Relaxed structures from a DFT study of interstitial H near the interface of orthorhombic Hf0.5Zr0.5O2(100) on amorphous SiO2

They can include metastable forms and reference structures, such as a clean host or a free molecule. Learned potentials proposed many of the starting structures, and made any amorphous part.

A periodic cell (HHf25O174Si37Zr25, charge -1), relaxed in r2SCAN:
262
Lattice="11.3069 0 0 0.0483 11.343 0 0 0 25.8547" pbc="T T T"
O 9.666 8.017 -0.002
O 11.185 10.301 0.017
O 6.734 1.082 0.13
O 2.85 6.035 0.178
O 4.912 7.684 0.217
O 7.233 8.851 0.24
O 9.296 1.897 0.271
O 0.305 6.786 0.334
O 4.859 4.127 0.412
O 2.441 10.952 0.373
Zr 2.429 1.867 0.932
Zr 9.102 4.131 0.932
Hf 1.069 4.976 0.918
Hf 3.536 9.326 1.07
Zr 11.291 8.633 1.166
Hf 5.916 2.788 1.346
Zr 4.636 5.866 1.277
Zr 6.831 10.718 1.251
Hf 10.463 0.631 1.417
Hf 8.222 7.42 1.39
O 8.797 10.742 1.721
O 4.257 1.595 1.767
O 10.91 3.688 1.814
O 6.587 6.208 1.846
O 1.844 8.458 1.896
O 7.696 3.331 2.425
O 2.03 3.434 2.428
O 5.337 10.1 2.41
O 0.94 1.103 2.453
O 9.921 7.937 2.547
O 8.893 5.624 2.574
O 6.493 1.038 2.727
O 3.246 5.602 2.683
O 4.155 7.94 2.655
O 11.038 10.251 2.674
O 0.713 6.116 2.939
O 5.302 4.01 3.015
O 7.491 8.671 2.968
O 3.016 10.725 3.017
O 9.787 1.623 3.102
Zr 4.609 0.519 3.61
Zr 0.27 2.863 3.606
Zr 7.06 5.122 3.642
Zr 2.422 7.334 3.618
Zr 9.274 9.705 3.711
Hf 7.954 1.824 4.011
Hf 3.438 4.084 4.018
Hf 10.311 6.307 4.002
Hf 5.651 8.6 3.956
Hf 1.258 10.894 3.971
O 3.489 1.986 4.446
O 10.33 4.242 4.504
O 5.822 6.537 4.46
O 1.242 8.803 4.497
O 8.088 11.106 4.512
O 0.509 1.291 5.027
O 9.575 8.099 5.049
O 5.065 10.346 5.031
O 7.301 3.564 5.061
O 2.755 5.819 5.131
O 1.683 3.56 5.229
O 8.476 5.835 5.214
O 6.181 1.302 5.323
O 3.945 8.088 5.255
O 10.715 10.392 5.264
O 4.687 4.252 5.716
O 0.185 6.523 5.714
O 6.963 8.814 5.672
O 2.473 11.083 5.711
O 9.167 2.016 5.756
Zr 2.312 1.805 6.285
Zr 9.113 4.089 6.295
Zr 4.58 6.353 6.282
Zr 0.079 8.637 6.268
Zr 6.858 10.897 6.285
Hf 10.371 0.637 6.609
Hf 8.129 7.429 6.586
Hf 3.655 9.684 6.61
Hf 5.867 2.882 6.662
Hf 1.37 5.138 6.658
O 6.442 6.223 7.099
O 1.934 8.554 7.121
O 4.144 1.735 7.181
O 10.955 3.971 7.162
O 8.687 10.831 7.162
O 0.832 1.13 7.601
O 9.899 7.953 7.64
O 7.634 3.433 7.723
O 3.155 5.656 7.697
O 5.412 10.237 7.663
O 8.791 5.69 7.846
O 11.041 10.221 7.825
O 1.998 3.394 7.94
O 4.289 7.981 7.852
O 6.537 1.162 7.975
O 0.757 6.262 8.344
O 7.521 8.56 8.32
O 9.771 1.751 8.425
O 5.246 3.95 8.421
O 3.068 10.815 8.372
Zr 6.955 5.221 8.919
Zr 2.512 7.436 8.882
Zr 9.223 9.74 8.89
Zr 4.754 0.644 8.97
Zr 0.182 2.888 8.959
Hf 1.221 10.833 9.148
Hf 10.217 6.427 9.189
Hf 5.709 8.709 9.287
Hf 7.94 1.931 9.358
Hf 3.431 4.042 9.351
O 1.204 8.771 9.637
O 5.703 6.612 9.67
O 10.319 4.356 9.836
O 3.527 1.969 9.984
O 8.275 11.275 9.955
O 0.626 1.218 10.12
O 9.616 8.16 10.235
O 2.727 5.824 10.257
O 5.143 10.461 10.271
O 7.312 3.706 10.421
O 8.423 5.98 10.412
O 10.716 10.387 10.37
O 3.899 8.204 10.516
O 6.189 1.459 10.629
O 1.608 3.543 10.642
O 7.032 8.953 10.933
O 4.673 4.301 11.044
O 11.316 6.546 11.029
O 2.257 10.844 11.112
O 9.168 2.204 11.156
Zr 4.46 6.406 11.443
Zr 2.182 1.56 11.532
Zr 9.051 4.282 11.523
Zr 0.156 8.673 11.46
Hf 10.022 0.416 11.689
Zr 6.76 10.965 11.686
Hf 8.254 7.567 11.845
Hf 1.232 5.257 11.869
Hf 5.914 3.049 12.123
O 6.397 6.392 12.143
O 1.87 8.226 12.253
Hf 3.391 9.525 12.274
O 0.282 1.479 12.631
O 10.866 3.978 12.562
O 8.485 11.106 12.592
O 3.024 5.787 12.83
O 9.905 8.193 12.888
O 3.5 0.977 12.952
O 8.782 5.818 13.018
O 10.998 10.33 12.958
O 6.105 1.27 13.143
O 5.2 10.385 13.093
O 7.452 3.823 13.241
O 4.627 7.763 13.152
O 1.896 3.264 13.296
Si 0.282 2.854 13.47
O 7.3 8.307 13.524
O 4.537 3.417 13.569
Si 6.114 7.259 13.559
Si 4.815 0.496 13.793
O 0.82 5.853 13.786
Si 10.372 9.271 14.042
O 2.732 9.868 14.123
Si 7.807 5.168 14.175
Si 2.306 6.108 14.323
Si 3.177 3.494 14.401
O 6.47 6.041 14.606
O 0.367 8.678 14.774
O 11.047 2.622 14.922
O 2.614 7.437 15.148
Si 1.931 8.912 15.135
O 2.91 4.876 15.185
O 9.266 9.586 15.168
O 4.772 0.649 15.413
O 2.889 2.333 15.484
O 8.652 4.986 15.527
O 0.422 0.252 16.024
Si 11.061 1.7 16.27
Si 4.135 1.82 16.382
O 9.579 7.321 16.447
O 5.113 3.121 16.527
O 1.886 9.498 16.645
O 9.526 1.478 16.675
Si 9.285 8.916 16.674
Si 9.416 5.743 16.764
O 10.783 4.924 17.043
Si 0.669 10.431 17.167
O 0.547 2.576 17.376
O 7.535 2.97 17.371
O 7.857 9.101 17.445
O 10.578 9.605 17.399
Si 6.097 3.535 17.762
O 3.676 1.409 17.879
Si 8.683 1.994 17.983
O 6.153 5.124 18.117
Si 11.035 3.747 18.157
O 8.673 5.597 18.175
O 1.15 11.162 18.52
O 9.709 3.033 18.748
O 8.039 0.783 18.767
Si 7.087 8.948 18.916
Si 7.336 5.812 19.027
O 5.535 2.779 19.071
O 5.439 9.085 19.145
O 0.614 4.346 19.347
O 7.241 7.38 19.298
Si 4.236 1.874 19.35
O 10.165 0.213 19.703
O 1.181 6.947 19.691
O 7.772 9.964 19.918
Si 0.361 10.999 19.934
O 4.662 0.555 20.142
O 0.41 9.41 20.208
Si 8.602 0.02 20.265
O 3.004 8.789 20.329
O 3.269 2.707 20.377
Si 1.099 5.471 20.361
O 7.447 5.066 20.458
Si 4.621 8.838 20.54
Si 1.479 8.284 20.575
O 2.575 5.148 20.907
O 1.058 0.45 21.123
O 8.015 1.384 21.067
O 5.03 4.464 21.181
O 5.073 7.48 21.315
Si 3.533 3.965 21.399
H 9.092 10.731 21.573
Si 4.71 0.184 21.716
Si 6.522 4.692 21.727
O 0.141 5.542 21.674
O 4.982 9.942 21.676
O 1.124 7.928 22.126
O 3.315 0.512 22.425
Si 7.264 1.78 22.383
Si 1.727 0.678 22.549
O 5.844 1 22.516
O 7.053 3.379 22.469
O 6.443 5.886 22.825
Si 0.44 6.633 22.835
Si 5.385 7.106 22.856
O 3.351 3.721 23.005
O 1.39 2.147 23.155
O 8.123 1.457 23.746
O 4.029 6.739 23.654
O 10.384 6.806 23.684
O 6.09 8.306 23.718
O 1.265 10.94 23.665
O 1.567 6.199 23.903
Si 2.507 2.882 24.107
Si 2.779 6.971 24.676
O 3.325 1.785 24.96
Si 7.927 1.925 25.245
O 2.593 8.496 25.192
Si 5.845 8.715 25.238
Si 1.143 11.127 25.244
Si 10.169 6.466 25.264
O 1.861 3.61 25.468
O 10.664 4.808 25.505
O 7.428 3.422 25.646
O 5.18 10.138 25.649
O 0.594 1.252 25.776
O 8.626 5.92 25.813

A periodic cell (HHf25O174Si37Zr25, charge -1), relaxed in r2SCAN:
262
Lattice="11.3069 0 0 0.0483 11.343 0 0 0 25.8547" pbc="T T T"
O 11.136 10.303 0.039
O 6.68 1.081 0.15
O 9.263 1.874 0.249
O 2.803 6.03 0.201
O 0.259 6.772 0.336
O 4.856 7.689 0.251
O 7.204 8.847 0.275
O 4.84 4.133 0.393
O 2.402 10.954 0.383
Zr 2.401 1.86 0.941
Zr 9.068 4.124 0.895
Hf 1.03 4.957 0.887
Hf 3.51 9.339 1.093
Zr 11.274 8.625 1.165
Hf 5.886 2.791 1.334
Zr 4.611 5.856 1.284
Zr 6.806 10.713 1.258
Hf 10.435 0.636 1.421
Hf 8.211 7.417 1.392
O 8.769 10.757 1.729
O 4.231 1.611 1.773
O 10.873 3.684 1.788
O 6.562 6.221 1.835
O 1.817 8.47 1.915
O 7.67 3.341 2.394
O 2.003 3.454 2.408
O 5.309 10.111 2.408
O 0.916 1.117 2.45
O 9.903 7.948 2.545
O 8.875 5.629 2.557
O 6.467 1.049 2.732
O 3.237 5.622 2.703
O 4.124 7.965 2.677
O 11.016 10.261 2.676
O 0.695 6.12 2.931
O 5.281 4.031 2.995
O 7.474 8.682 2.97
O 2.995 10.745 3.01
O 9.765 1.641 3.097
Zr 4.589 0.538 3.613
Zr 0.25 2.885 3.594
Zr 7.043 5.141 3.628
Zr 2.396 7.347 3.627
Zr 9.253 9.723 3.71
Hf 7.933 1.844 4.001
Hf 3.421 4.105 4.021
Hf 10.295 6.324 3.991
Hf 5.634 8.616 3.958
Hf 1.238 10.914 3.971
O 3.474 2.012 4.438
O 10.312 4.262 4.487
O 5.809 6.557 4.452
O 1.234 8.832 4.501
O 8.074 11.13 4.508
O 0.494 1.32 5.019
O 7.286 3.588 5.041
O 9.565 8.123 5.044
O 5.051 10.369 5.029
O 2.742 5.843 5.14
O 1.667 3.588 5.216
O 8.46 5.862 5.196
O 6.166 1.328 5.319
O 3.936 8.112 5.267
O 10.702 10.419 5.263
O 9.151 2.044 5.743
O 4.676 4.281 5.704
O 0.174 6.552 5.699
O 6.952 8.846 5.666
O 2.463 11.116 5.703
Zr 2.302 1.837 6.277
Zr 9.104 4.119 6.281
Zr 4.569 6.382 6.283
Zr 0.07 8.669 6.265
Zr 6.848 10.926 6.28
Hf 10.362 0.674 6.6
Hf 8.125 7.463 6.574
Hf 3.647 9.719 6.609
Hf 5.858 2.914 6.653
Hf 1.362 5.173 6.653
O 10.95 4.004 7.139
O 6.434 6.266 7.083
O 1.924 8.599 7.12
O 4.135 1.771 7.169
O 8.678 10.872 7.153
O 0.826 1.169 7.592
O 9.889 7.999 7.632
O 7.626 3.474 7.702
O 3.15 5.695 7.7
O 5.405 10.276 7.662
O 8.793 5.73 7.815
O 11.035 10.264 7.824
O 1.994 3.435 7.927
O 4.279 8.025 7.857
O 6.527 1.203 7.966
O 0.755 6.317 8.325
O 7.516 8.601 8.31
O 9.768 1.796 8.405
O 5.239 3.993 8.406
O 3.062 10.861 8.367
Zr 0.181 2.932 8.946
Zr 6.949 5.272 8.896
Zr 2.507 7.487 8.88
Zr 9.211 9.794 8.885
Zr 4.748 0.689 8.965
Hf 1.217 10.883 9.143
Hf 10.214 6.487 9.166
Hf 7.936 1.977 9.339
Hf 3.425 4.1 9.342
Hf 5.705 8.76 9.286
O 1.214 8.831 9.644
O 5.696 6.66 9.656
O 10.324 4.421 9.789
O 8.269 11.328 9.94
O 3.533 2.025 9.97
O 0.635 1.271 10.111
O 9.621 8.222 10.226
O 2.73 5.885 10.253
O 5.139 10.516 10.272
O 7.31 3.757 10.386
O 8.415 6.046 10.358
O 10.716 10.447 10.366
O 3.902 8.26 10.532
O 6.189 1.513 10.625
O 1.613 3.606 10.622
O 7.034 9.02 10.917
O 4.663 4.356 11.039
O 11.325 6.617 11.003
O 9.188 2.266 11.113
O 2.277 10.908 11.123
Zr 4.471 6.466 11.444
Zr 2.2 1.62 11.522
Zr 9.058 4.344 11.462
Zr 0.156 8.739 11.462
Hf 10.033 0.487 11.676
Zr 6.754 11.029 11.689
Hf 8.265 7.634 11.817
Hf 1.245 5.339 11.851
Hf 5.915 3.11 12.106
O 6.406 6.463 12.121
O 1.863 8.311 12.279
Hf 3.4 9.585 12.296
O 10.889 4.063 12.494
O 0.303 1.56 12.611
O 8.485 11.192 12.576
O 3.022 5.891 12.826
O 8.797 5.885 12.914
O 9.912 8.264 12.887
O 3.516 1.093 12.963
O 10.982 10.414 12.955
O 6.12 1.349 13.144
O 5.195 10.477 13.113
O 7.486 3.875 13.163
O 4.65 7.822 13.174
O 1.925 3.358 13.278
Si 0.307 2.956 13.411
O 7.318 8.375 13.5
O 4.574 3.522 13.593
Si 6.144 7.313 13.554
Si 4.825 0.599 13.811
O 0.816 5.942 13.766
Si 10.353 9.355 14.041
Si 7.862 5.21 14.091
O 2.749 9.961 14.147
Si 2.294 6.218 14.318
Si 3.197 3.601 14.402
O 6.549 6.084 14.574
O 0.362 8.823 14.793
O 11.053 2.761 14.856
O 2.911 4.987 15.172
O 2.576 7.542 15.17
Si 1.924 9.032 15.168
O 9.234 9.656 15.164
O 8.849 4.981 15.319
O 4.799 0.794 15.429
O 2.915 2.462 15.51
O 0.442 0.38 15.965
Si 11.079 1.833 16.18
O 9.735 7.385 16.311
Si 4.127 1.921 16.441
O 9.528 1.557 16.524
Si 9.318 8.922 16.647
Si 9.266 5.856 16.651
O 1.865 9.652 16.679
O 5.058 3.218 16.778
Si 0.61 10.576 17.135
O 0.495 2.742 17.293
O 10.513 5.026 17.285
O 7.499 2.915 17.376
O 10.551 9.717 17.369
O 7.989 5.987 17.548
O 7.96 9.03 17.553
Si 8.715 2.001 17.846
O 3.605 1.366 17.877
Si 6.119 3.456 18.019
Si 10.944 3.779 18.215
O 0.8 0.068 18.505
O 8.202 0.685 18.604
O 6.299 4.864 18.724
O 9.722 2.861 18.781
Si 7.284 8.717 19.04
O 5.634 2.383 19.153
Si 7.747 5.679 19.234
O 5.633 8.751 19.218
Si 4.204 1.675 19.374
O 0.581 4.218 19.422
H 9.125 5.144 19.355
O 7.728 7.307 19.608
O 1.227 6.793 19.677
O 0.762 9.342 19.948
O 7.784 9.908 20.036
Si 0.381 10.895 19.966
Si 8.561 11.308 20.012
O 4.456 0.271 20.11
O 10.126 11.062 20.202
O 3.304 2.552 20.424
Si 1.124 5.346 20.398
O 3.186 8.459 20.36
Si 1.613 8.126 20.515
Si 4.789 8.549 20.6
O 2.614 5.007 20.893
O 7.513 5.21 20.862
O 1.074 0.367 21.131
O 8.074 0.961 21.194
O 5.085 4.262 21.223
Si 3.575 3.837 21.413
O 5.257 7.24 21.429
O 0.185 5.467 21.718
O 5.071 9.735 21.682
Si 4.701 11.291 21.686
Si 6.524 4.566 21.885
O 1.068 7.91 22.043
O 5.779 0.85 22.407
Si 7.225 1.565 22.397
O 7.097 3.152 22.434
O 3.297 0.234 22.486
Si 1.732 0.565 22.572
Si 0.415 6.629 22.818
O 3.356 3.67 23.026
Si 5.405 6.923 23.003
O 1.441 2.057 23.134
O 6.254 5.564 23.16
O 3.958 6.789 23.695
O 10.354 6.823 23.66
O 1.176 10.882 23.686
O 8.043 1.251 23.783
O 6.155 8.144 23.802
O 1.521 6.24 23.92
Si 2.51 2.831 24.111
Si 2.72 6.992 24.718
O 3.325 1.75 24.981
Si 7.887 1.879 25.238
Si 10.136 6.469 25.24
O 2.517 8.511 25.239
Si 5.826 8.679 25.266
Si 1.097 11.114 25.262
O 1.835 3.582 25.445
O 10.631 4.802 25.464
O 7.411 3.393 25.589
O 5.16 10.115 25.626
O 0.563 1.249 25.771
O 8.598 5.921 25.798
O 9.639 8.02 25.842

A periodic cell (HHf25O174Si37Zr25, charge -1), relaxed in r2SCAN:
262
Lattice="11.3069 0 0 0.0483 11.343 0 0 0 25.8547" pbc="T T T"
O 8.607 5.822 -0.001
O 11.16 10.253 0.029
O 6.714 1.025 0.142
O 2.797 6.019 0.077
O 4.903 7.649 0.208
O 7.219 8.804 0.224
O 9.274 1.848 0.302
O 4.809 4.063 0.426
O 0.241 6.697 0.37
O 2.413 10.925 0.417
Hf 1.064 4.928 0.923
Zr 2.407 1.812 0.958
Zr 9.101 4.068 0.976
Zr 11.243 8.556 1.146
Hf 3.514 9.285 1.069
Zr 4.579 5.84 1.208
Zr 6.809 10.655 1.264
Hf 10.447 0.577 1.441
Hf 5.887 2.744 1.372
Hf 8.198 7.352 1.365
O 8.779 10.695 1.73
O 4.236 1.543 1.787
O 6.537 6.144 1.839
O 10.906 3.639 1.867
O 1.814 8.407 1.882
O 5.306 10.06 2.418
O 0.918 1.054 2.477
O 7.67 3.277 2.455
O 2.021 3.372 2.457
O 9.88 7.887 2.543
O 3.204 5.552 2.629
O 8.857 5.576 2.601
O 6.473 0.988 2.741
O 4.134 7.893 2.651
O 11.018 10.194 2.682
O 5.279 3.939 3.044
O 0.693 6.079 2.963
O 7.459 8.633 2.953
O 2.995 10.683 3.047
O 9.767 1.573 3.124
Zr 4.586 0.48 3.623
Zr 0.254 2.821 3.632
Zr 7.023 5.082 3.64
Zr 2.392 7.295 3.601
Zr 9.247 9.66 3.704
Hf 7.931 1.785 4.024
Hf 3.418 4.05 4.005
Hf 10.283 6.27 4.006
Hf 5.626 8.561 3.952
Hf 1.234 10.85 3.982
O 3.474 1.954 4.465
O 10.314 4.209 4.526
O 5.797 6.501 4.466
O 1.228 8.762 4.502
O 8.07 11.063 4.521
O 5.053 10.309 5.041
O 0.494 1.25 5.053
O 7.283 3.532 5.079
O 2.744 5.784 5.113
O 9.559 8.062 5.05
O 1.667 3.528 5.242
O 8.45 5.803 5.225
O 6.166 1.268 5.338
O 3.928 8.058 5.262
O 10.695 10.355 5.272
O 4.667 4.223 5.727
O 0.165 6.492 5.725
O 6.948 8.78 5.672
O 2.456 11.051 5.728
O 9.152 1.985 5.769
Zr 2.304 1.775 6.292
Zr 9.098 4.061 6.298
Zr 4.567 6.321 6.276
Zr 0.067 8.605 6.268
Zr 6.847 10.861 6.287
Hf 10.363 0.608 6.613
Hf 8.116 7.401 6.585
Hf 3.645 9.654 6.612
Hf 5.855 2.859 6.665
Hf 1.357 5.112 6.654
O 6.425 6.204 7.107
O 1.924 8.525 7.124
O 4.134 1.712 7.193
O 10.945 3.95 7.173
O 8.675 10.809 7.169
O 0.822 1.111 7.623
O 9.884 7.936 7.644
O 7.621 3.413 7.736
O 3.139 5.636 7.697
O 5.401 10.215 7.674
O 8.78 5.67 7.849
O 11.036 10.199 7.832
O 1.99 3.374 7.947
O 4.28 7.96 7.865
O 6.525 1.142 7.987
O 0.751 6.247 8.349
O 7.51 8.543 8.327
O 9.762 1.732 8.435
O 5.237 3.936 8.43
O 3.059 10.795 8.383
Zr 6.945 5.207 8.918
Zr 2.504 7.42 8.879
Zr 9.21 9.728 8.89
Zr 4.743 0.624 8.974
Zr 0.173 2.875 8.961
Hf 1.211 10.83 9.15
Hf 10.21 6.416 9.182
Hf 3.421 4.033 9.349
Hf 5.701 8.698 9.292
Hf 7.929 1.919 9.357
O 1.213 8.769 9.643
O 5.699 6.6 9.682
O 10.31 4.351 9.831
O 3.519 1.959 9.986
O 8.262 11.265 9.957
O 0.608 1.208 10.148
O 9.616 8.15 10.237
O 2.731 5.817 10.265
O 5.143 10.449 10.284
O 7.304 3.7 10.431
O 8.417 5.977 10.41
O 10.708 10.38 10.368
O 3.896 8.194 10.537
O 6.184 1.452 10.644
O 1.599 3.542 10.639
O 7.034 8.948 10.94
O 11.321 6.546 11.023
O 4.663 4.289 11.057
O 2.266 10.846 11.125
O 9.17 2.204 11.157
Zr 0.16 8.669 11.447
Zr 2.186 1.561 11.532
Zr 9.053 4.281 11.511
Zr 4.469 6.399 11.452
Hf 10.041 0.428 11.681
Zr 6.769 10.962 11.69
Hf 8.262 7.568 11.841
Hf 1.245 5.27 11.865
Hf 5.92 3.049 12.125
O 6.405 6.39 12.155
O 1.862 8.237 12.278
Hf 3.394 9.518 12.279
O 10.877 3.998 12.546
O 8.504 11.108 12.587
O 0.284 1.496 12.665
O 3.023 5.817 12.843
O 9.918 8.203 12.89
O 11.027 10.342 12.943
O 3.511 1.016 12.961
O 8.797 5.826 13.005
O 5.194 10.399 13.101
O 6.121 1.276 13.161
O 7.467 3.826 13.245
O 4.638 7.765 13.171
O 1.923 3.297 13.272
Si 0.309 2.895 13.456
O 7.312 8.312 13.53
O 4.563 3.444 13.595
Si 6.127 7.263 13.567
Si 4.819 0.513 13.796
O 0.815 5.875 13.786
Si 10.387 9.297 14.019
O 2.741 9.887 14.138
Si 7.826 5.175 14.159
Si 2.296 6.141 14.332
Si 3.187 3.529 14.396
O 6.5 6.049 14.618
O 0.359 8.732 14.813
O 11.136 2.742 14.94
O 9.269 9.632 15.134
O 2.906 4.904 15.188
O 2.587 7.466 15.18
Si 1.931 8.954 15.161
O 4.771 0.677 15.42
O 2.879 2.364 15.481
O 8.704 4.998 15.496
O 0.448 0.348 16.03
Si 11.142 1.818 16.271
Si 4.122 1.846 16.378
O 9.584 7.362 16.427
O 5.088 3.161 16.523
O 9.576 1.62 16.628
Si 9.319 8.958 16.626
Si 9.444 5.779 16.725
O 1.879 9.583 16.668
O 10.826 5.002 17.035
Si 0.654 10.515 17.164
O 7.514 3.068 17.341
O 0.593 2.672 17.416
O 7.918 9.179 17.439
O 10.565 9.685 17.378
Si 6.056 3.61 17.745
O 3.683 1.431 17.884
Si 8.736 2.189 17.885
O 6.13 5.198 18.093
O 8.664 5.592 18.112
Si 11.1 3.869 18.184
O 0.971 11.295 18.541
O 8.14 0.936 18.696
O 9.744 3.132 18.739
Si 7.222 8.947 18.906
Si 7.356 5.835 18.994
O 5.542 2.815 19.052
O 5.622 9.15 19.111
O 7.383 7.403 19.309
Si 4.237 1.906 19.357
O 0.601 4.481 19.398
O 1.593 6.945 19.511
O 7.936 9.959 19.944
Si 8.541 0.088 20.011
Si 0.397 10.884 20.003
O 3.226 9 20.053
O 0.602 9.304 20.096
O 10.166 11.287 20.107
O 4.723 0.606 20.152
O 3.25 2.701 20.38
O 7.408 5.067 20.401
Si 1.122 5.651 20.384
Si 1.815 8.28 20.436
Si 4.77 8.893 20.487
O 2.415 5.05 21.134
O 1.085 0.38 21.151
O 4.975 4.448 21.153
O 8.04 0.942 21.268
O 5.091 7.503 21.276
Si 3.486 3.933 21.455
O 11.315 6.077 21.456
O 5.179 9.973 21.631
Si 4.736 0.178 21.717
Si 6.485 4.661 21.663
O 1.75 7.875 21.961
O 7.123 3.299 22.241
O 3.326 0.373 22.423
Si 7.252 1.711 22.418
Si 1.75 0.606 22.583
O 5.79 1.054 22.566
Si 0.28 7.119 22.747
O 6.384 5.825 22.787
Si 5.334 7.069 22.829
H 10.976 8.472 22.754
O 3.443 3.62 23.059
O 1.442 2.094 23.15
O 3.979 6.708 23.618
O 10.236 6.497 23.654
O 6.058 8.254 23.703
O 1.256 10.897 23.697
O 8.11 1.474 23.775
O 1.359 6.503 23.877
Si 2.541 2.816 24.139
Si 2.689 7.016 24.596
O 3.321 1.695 24.991
Si 10.139 6.337 25.22
O 2.628 8.529 25.199
Si 5.828 8.677 25.224
Si 7.902 1.89 25.293
Si 1.122 11.08 25.275
O 1.875 3.551 25.482
O 10.657 4.688 25.565
O 5.176 10.103 25.649
O 7.392 3.378 25.684
O 0.567 1.208 25.795
O 9.637 7.934 25.83
